Relaxed crystal structures

CsTeO3 (Fm-3m), relaxed in r2SCAN:
{"group": "Fm-3m", "cell": {"a": 8.434}, "sites": [["Cs", "8c", 0.25, 0.25, 0.25], ["Te", "4a", 0, 0, 0], ["Te", "4b", 0.5, 0.5, 0.5], ["O", "24e", 0.237, 0, 0]]}

CsBi3O5 (R3m), relaxed in r2SCAN:
{"group": "R3m", "cell": {"a": 6.769, "c": 21.858}, "sites": [["Cs", "3a", 0, 0, 0.748], ["Bi", "9b", 0.1637, 0.8363, -0.0928], ["O", "3a", 0, 0, -0.0377], ["O", "3a", 0, 0, 0.1802], ["O", "9b", 0.8502, 0.1498, 0.8606]]}

CsLa3O5 (R3m), relaxed in r2SCAN:
{"group": "R3m", "cell": {"a": 7.659, "c": 10.834}, "sites": [["Cs", "3a", 0, 0, 0.748], ["La", "9b", 0.1755, 0.8245, 0.0903], ["O", "3a", 0, 0, 0.0539], ["O", "3a", 0, 0, 0.312], ["O", "9b", 0.8096, 0.1904, 0.858]]}
